Relaxed structures: P-31c Ti6O(0001) on P63/mmc MoSe2(0001)

3 cells of Ti6O(0001) on 7 of MoSe2(0001), with [1-100] along [5-4-10]; the film is strained by −0.8% and −0.8% in the plane and +0.5% along its normal. The learned potential PET-MAD placed the film on the substrate, for up to three pairs of terminations. DFT then relaxed up to 6 Å on each side of the interface, with the rest of the substrate held and the rest of the film rigid, and the same atoms of each slab alone.

The interface (28 Mo, 9 O, 56 Se and 54 Ti atoms), relaxed in r2SCAN+rVV10:
147
Lattice="-1.655 8.5995 0 -6.6199 -5.733 0 0 0 51.2" pbc="T T F"
Se -6.615 -1.911 6.647
Se -3.305 -1.911 6.647
Se -4.96 0.955 6.647
Se -1.65 0.955 6.647
Se -6.615 3.822 6.647
Se -3.305 3.822 6.647
Se -1.65 6.688 6.647
Mo -6.617 -3.823 8.302
Mo -4.962 -0.956 8.302
Mo -1.652 -0.956 8.302
Mo -6.617 1.91 8.302
Mo -3.307 1.91 8.302
Mo -4.962 4.777 8.302
Mo -1.652 4.777 8.302
Se -6.617 -1.912 9.951
Se -3.307 -1.912 9.951
Se -4.962 0.954 9.951
Se -1.653 0.954 9.951
Se -6.617 3.821 9.951
Se -3.308 3.821 9.951
Se -1.653 6.687 9.951
Se -6.62 -3.822 13.236
Se -4.965 -0.955 13.236
Se -1.655 -0.956 13.236
Se -6.62 1.911 13.236
Se -3.31 1.911 13.236
Se -4.965 4.777 13.236
Se -1.655 4.777 13.236
Mo -6.62 -1.911 14.895
Mo -3.31 -1.911 14.895
Mo -4.965 0.956 14.895
Mo -1.655 0.955 14.895
Mo -6.62 3.822 14.895
Mo -3.31 3.822 14.895
Mo -1.655 6.689 14.895
Se -6.62 -3.822 16.554
Se -4.965 -0.955 16.554
Se -1.655 -0.956 16.554
Se -6.62 1.911 16.554
Se -3.31 1.911 16.554
Se -4.965 4.777 16.554
Se -1.655 4.777 16.554
Se -6.62 -1.911 19.799
Se -3.31 -1.911 19.799
Se -4.965 0.956 19.799
Se -1.655 0.955 19.799
Se -6.62 3.822 19.799
Se -3.31 3.822 19.799
Se -1.655 6.689 19.799
Mo -6.62 -3.822 21.458
Mo -4.965 -0.955 21.458
Mo -1.655 -0.956 21.458
Mo -6.62 1.911 21.458
Mo -3.31 1.911 21.458
Mo -4.965 4.777 21.458
Mo -1.655 4.777 21.458
Se -6.62 -1.911 23.117
Se -3.31 -1.911 23.117
Se -4.965 0.956 23.117
Se -1.655 0.955 23.117
Se -6.62 3.822 23.117
Se -3.31 3.822 23.117
Se -1.655 6.689 23.117
Se -6.607 -3.828 26.278
Se -4.935 -0.911 26.283
Se -1.661 -0.932 26.298
Se -3.31 1.91 26.316
Se -6.631 1.959 26.312
Se -4.95 4.799 26.316
Se -1.681 4.817 26.269
Mo -6.622 -1.884 27.872
Mo -3.303 -1.881 27.944
Mo -1.624 0.962 27.942
Mo -3.292 3.823 27.95
Mo -1.669 6.716 27.933
Mo -4.999 0.996 27.956
Mo -6.608 3.868 27.971
Se -6.599 -3.733 29.641
Se -5.002 -0.931 29.617
Se -1.621 4.774 29.594
Se -3.307 1.877 29.691
Se -6.67 1.974 29.722
Se -4.901 4.818 29.717
Se -1.66 -0.926 29.776
Ti -6.308 4.059 31.804
Ti -2.775 0.373 31.94
Ti -5.532 1.178 31.913
Ti -3.386 3.258 31.889
Ti -4.119 6.047 31.943
Ti -1.707 7.784 31.933
Ti -5.086 -1.635 32.054
Ti -0.671 2.163 32.068
Ti -1.21 5.043 32.075
Ti -3.922 1.617 34.138
Ti -6.677 2.476 34.116
Ti -4.592 4.413 34.11
Ti -5.6 -3.199 34.21
Ti -3.411 -1.211 34.178
Ti -6.192 -0.347 34.224
Ti -1.126 0.531 34.175
Ti -1.739 3.446 34.231
Ti -2.407 6.286 34.171
O -6.716 -1.946 35.442
O -1.756 -0.995 35.417
O -5.064 2.831 35.386
Ti -5.579 1.254 36.641
Ti -3.439 3.179 36.64
Ti -6.177 4.072 36.637
Ti -5.077 -1.626 36.668
Ti -2.832 0.287 36.653
Ti -0.638 2.2 36.665
Ti -1.196 5.049 36.672
Ti -3.975 6.034 36.652
Ti -1.762 7.902 36.651
Ti -5.602 -3.218 38.907
Ti -3.415 -1.324 38.909
Ti -6.183 -0.341 38.908
Ti -1.219 0.615 38.908
Ti -3.947 1.56 38.907
Ti -6.725 2.498 38.909
Ti -1.76 3.453 38.909
Ti -4.528 4.436 38.908
Ti -2.293 6.337 38.907
O -3.965 -2.901 40.149
O -7.275 0.921 40.149
O -2.31 1.877 40.149
Ti -5.055 -1.638 41.369
Ti -2.847 0.295 41.368
Ti -5.629 1.231 41.368
Ti -0.664 2.186 41.368
Ti -3.4 3.139 41.369
Ti -6.157 4.117 41.368
Ti -1.192 5.073 41.368
Ti -3.974 6.008 41.368
Ti -1.745 7.917 41.369
Ti -5.647 -3.184 43.598
Ti -3.359 -1.295 43.599
Ti -6.18 -0.4 43.608
Ti -1.215 0.555 43.608
Ti -3.993 1.594 43.598
Ti -6.669 2.527 43.599
Ti -1.704 3.482 43.599
Ti -4.525 4.377 43.608
Ti -2.337 6.371 43.598
O -6.716 -1.948 44.614
O -1.751 -0.993 44.614
O -5.061 2.829 44.614

The strained slab of P-31c Ti6O(0001) alone (9 O and 54 Ti atoms), relaxed in r2SCAN+rVV10:
63
Lattice="-1.655 8.5995 0 -6.6199 -5.733 0 0 0 25.92" pbc="T T F"
Ti -5.047 -1.626 6.637
Ti -2.876 0.294 6.638
Ti -5.623 1.23 6.642
Ti -0.657 2.185 6.642
Ti -3.392 3.151 6.637
Ti -6.185 4.116 6.638
Ti -1.221 5.072 6.638
Ti -3.967 6.007 6.642
Ti -1.737 7.929 6.637
Ti -5.628 -3.179 8.82
Ti -3.382 -1.278 8.821
Ti -6.174 -0.357 8.814
Ti -1.21 0.598 8.814
Ti -3.973 1.598 8.82
Ti -6.692 2.545 8.821
Ti -1.726 3.5 8.821
Ti -4.519 4.42 8.814
Ti -2.318 6.376 8.82
O -6.715 -1.925 10.076
O -1.75 -0.97 10.076
O -5.06 2.852 10.076
Ti -5.077 -1.6 11.317
Ti -2.846 0.294 11.316
Ti -5.603 1.273 11.317
Ti -0.638 2.228 11.317
Ti -3.422 3.177 11.317
Ti -6.156 4.116 11.316
Ti -1.191 5.072 11.316
Ti -3.948 6.05 11.317
Ti -1.767 7.955 11.317
Ti -5.598 -3.196 13.567
Ti -3.41 -1.303 13.569
Ti -6.179 -0.319 13.568
Ti -1.214 0.636 13.568
Ti -3.943 1.581 13.567
Ti -6.72 2.519 13.569
Ti -1.755 3.475 13.569
Ti -4.524 4.458 13.568
Ti -2.288 6.359 13.567
O -3.96 -2.879 14.809
O -7.27 0.943 14.809
O -2.305 1.899 14.809
Ti -5.05 -1.617 16.029
Ti -2.842 0.317 16.028
Ti -5.624 1.252 16.027
Ti -0.659 2.208 16.027
Ti -3.395 3.161 16.029
Ti -6.152 4.139 16.028
Ti -1.187 5.094 16.028
Ti -3.969 6.03 16.027
Ti -1.74 7.938 16.029
Ti -5.643 -3.162 18.258
Ti -3.354 -1.274 18.259
Ti -6.175 -0.379 18.268
Ti -1.21 0.577 18.268
Ti -3.988 1.615 18.258
Ti -6.665 2.548 18.259
Ti -1.699 3.504 18.259
Ti -4.52 4.399 18.268
Ti -2.333 6.393 18.258
O -6.711 -1.926 19.274
O -1.746 -0.971 19.274
O -5.056 2.851 19.274

The interface (28 Mo, 9 O, 56 Se and 54 Ti atoms), relaxed in r2SCAN+rVV10:
147
Lattice="-1.655 8.5995 0 -6.6199 -5.733 0 0 0 51.2" pbc="T T F"
Se -6.615 -1.911 6.63
Se -3.305 -1.911 6.63
Se -4.96 0.955 6.63
Se -1.65 0.955 6.63
Se -6.615 3.822 6.63
Se -3.305 3.822 6.63
Se -1.65 6.688 6.63
Mo -6.617 -3.823 8.285
Mo -4.962 -0.956 8.285
Mo -1.652 -0.956 8.285
Mo -6.617 1.91 8.285
Mo -3.307 1.91 8.285
Mo -4.962 4.777 8.285
Mo -1.652 4.777 8.285
Se -6.617 -1.912 9.934
Se -3.307 -1.912 9.934
Se -4.962 0.954 9.934
Se -1.653 0.954 9.934
Se -6.617 3.821 9.934
Se -3.308 3.821 9.934
Se -1.653 6.687 9.934
Se -6.62 -3.822 13.219
Se -4.965 -0.955 13.219
Se -1.655 -0.956 13.219
Se -6.62 1.911 13.219
Se -3.31 1.911 13.219
Se -4.965 4.777 13.219
Se -1.655 4.777 13.219
Mo -6.62 -1.911 14.878
Mo -3.31 -1.911 14.878
Mo -4.965 0.956 14.878
Mo -1.655 0.955 14.878
Mo -6.62 3.822 14.878
Mo -3.31 3.822 14.878
Mo -1.655 6.689 14.878
Se -6.62 -3.822 16.537
Se -4.965 -0.955 16.537
Se -1.655 -0.956 16.537
Se -6.62 1.911 16.537
Se -3.31 1.911 16.537
Se -4.965 4.777 16.537
Se -1.655 4.777 16.537
Se -6.62 -1.911 19.781
Se -3.31 -1.911 19.781
Se -4.965 0.956 19.781
Se -1.655 0.955 19.781
Se -6.62 3.822 19.781
Se -3.31 3.822 19.781
Se -1.655 6.689 19.781
Mo -6.62 -3.822 21.441
Mo -4.965 -0.955 21.441
Mo -1.655 -0.956 21.441
Mo -6.62 1.911 21.441
Mo -3.31 1.911 21.441
Mo -4.965 4.777 21.441
Mo -1.655 4.777 21.441
Se -6.62 -1.911 23.1
Se -3.31 -1.911 23.1
Se -4.965 0.956 23.1
Se -1.655 0.955 23.1
Se -6.62 3.822 23.1
Se -3.31 3.822 23.1
Se -1.655 6.689 23.1
Se -6.585 -3.816 26.288
Se -4.949 -0.972 26.342
Se -1.666 -0.972 26.293
Se -6.596 1.867 26.294
Se -3.318 1.907 26.308
Se -1.639 4.741 26.314
Se -4.931 4.775 26.312
Mo -1.636 0.959 27.923
Mo -6.589 3.788 27.93
Mo -1.66 6.665 27.938
Mo -6.604 -1.925 27.991
Mo -3.299 -1.93 27.993
Mo -4.946 0.937 27.992
Mo -3.295 3.805 27.976
Se -6.567 -3.891 29.57
Se -1.62 -0.904 29.58
Se -6.665 1.885 29.589
Se -3.256 1.893 29.64
Se -4.968 4.733 29.645
Se -1.656 4.786 29.649
Se -4.951 -0.972 29.676
O -7.139 -2.826 32.048
O -5.312 1.877 32.037
O -3.805 6.533 32.037
Ti -6.03 -4.14 32.941
Ti -1.573 -0.45 32.921
Ti -7.001 1.58 32.933
Ti -3.746 -2.311 33.027
Ti -6.553 -1.322 33.02
Ti -4.295 0.617 33.02
Ti -2.107 2.506 33.023
Ti -4.869 3.447 33.009
Ti -2.658 5.362 33.006
Ti -5.432 -2.574 35.212
Ti -3.213 -0.708 35.21
Ti -5.941 0.275 35.207
Ti -1 1.193 35.185
Ti -3.778 2.211 35.235
Ti -6.54 3.153 35.193
Ti -1.563 4.07 35.238
Ti -4.278 5.049 35.234
Ti -2.078 6.978 35.184
O -8.173 2.819 36.444
O -4.862 -1.001 36.455
O -3.207 3.775 36.467
Ti -5.969 -4.206 37.697
Ti -3.779 -2.265 37.698
Ti -6.497 -1.311 37.702
Ti -1.532 -0.355 37.702
Ti -4.314 0.572 37.697
Ti -7.089 1.557 37.698
Ti -2.124 2.512 37.698
Ti -4.842 3.467 37.702
Ti -2.659 5.349 37.697
Ti -5.432 -2.604 39.955
Ti -3.19 -0.696 39.953
Ti -5.964 0.296 39.951
Ti -0.999 1.251 39.951
Ti -3.777 2.173 39.955
Ti -6.5 3.126 39.953
Ti -1.535 4.082 39.953
Ti -4.309 5.074 39.951
Ti -2.123 6.951 39.955
O -7.068 -2.912 41.195
O -5.413 1.865 41.195
O -3.758 6.643 41.195
Ti -5.979 -4.177 42.406
Ti -3.739 -2.278 42.402
Ti -6.521 -1.338 42.402
Ti -1.556 -0.382 42.402
Ti -4.324 0.601 42.406
Ti -7.049 1.544 42.402
Ti -2.084 2.499 42.402
Ti -4.866 3.44 42.402
Ti -2.669 5.378 42.406
Ti -5.403 -2.593 44.609
Ti -3.216 -0.688 44.607
Ti -5.972 0.26 44.615
Ti -1.007 1.215 44.615
Ti -3.748 2.185 44.609
Ti -6.526 3.134 44.607
Ti -1.561 4.09 44.607
Ti -4.317 5.037 44.615
Ti -2.093 6.962 44.609

The strained slab of P-31c Ti6O(0001) alone (9 O and 54 Ti atoms), relaxed in r2SCAN+rVV10:
63
Lattice="-1.655 8.5995 0 -6.6199 -5.733 0 0 0 25.92" pbc="T T F"
O -7.064 -2.924 6.652
O -5.409 1.853 6.652
O -3.754 6.63 6.652
Ti -5.978 -4.161 7.647
Ti -3.719 -2.272 7.649
Ti -6.536 -1.366 7.645
Ti -1.571 -0.411 7.645
Ti -4.322 0.617 7.647
Ti -7.028 1.551 7.648
Ti -2.064 2.506 7.648
Ti -4.881 3.412 7.645
Ti -2.667 5.394 7.647
Ti -5.408 -2.575 9.868
Ti -3.215 -0.696 9.872
Ti -5.942 0.26 9.867
Ti -0.978 1.215 9.867
Ti -3.753 2.202 9.868
Ti -6.525 3.127 9.872
Ti -1.56 4.082 9.872
Ti -4.287 5.038 9.867
Ti -2.098 6.98 9.868
O -4.858 -1.003 11.115
O -8.168 2.819 11.115
O -3.203 3.775 11.115
Ti -5.965 -4.207 12.354
Ti -3.774 -2.266 12.354
Ti -6.492 -1.312 12.358
Ti -1.527 -0.356 12.358
Ti -4.31 0.57 12.354
Ti -7.084 1.556 12.354
Ti -2.119 2.511 12.354
Ti -4.837 3.466 12.358
Ti -2.655 5.348 12.354
Ti -5.428 -2.605 14.611
Ti -3.186 -0.697 14.609
Ti -5.959 0.295 14.607
Ti -0.994 1.25 14.607
Ti -3.773 2.172 14.611
Ti -6.496 3.125 14.609
Ti -1.531 4.08 14.609
Ti -4.304 5.073 14.607
Ti -2.118 6.95 14.611
O -7.063 -2.913 15.851
O -5.408 1.864 15.851
O -3.753 6.642 15.851
Ti -5.974 -4.178 17.062
Ti -3.734 -2.279 17.058
Ti -6.517 -1.339 17.058
Ti -1.552 -0.383 17.058
Ti -4.319 0.6 17.062
Ti -7.044 1.543 17.058
Ti -2.079 2.498 17.058
Ti -4.862 3.439 17.058
Ti -2.664 5.377 17.062
Ti -5.398 -2.594 19.265
Ti -3.211 -0.689 19.263
Ti -5.967 0.259 19.271
Ti -1.002 1.214 19.271
Ti -3.743 2.184 19.265
Ti -6.521 3.133 19.263
Ti -1.556 4.089 19.263
Ti -4.312 5.036 19.271
Ti -2.088 6.961 19.265
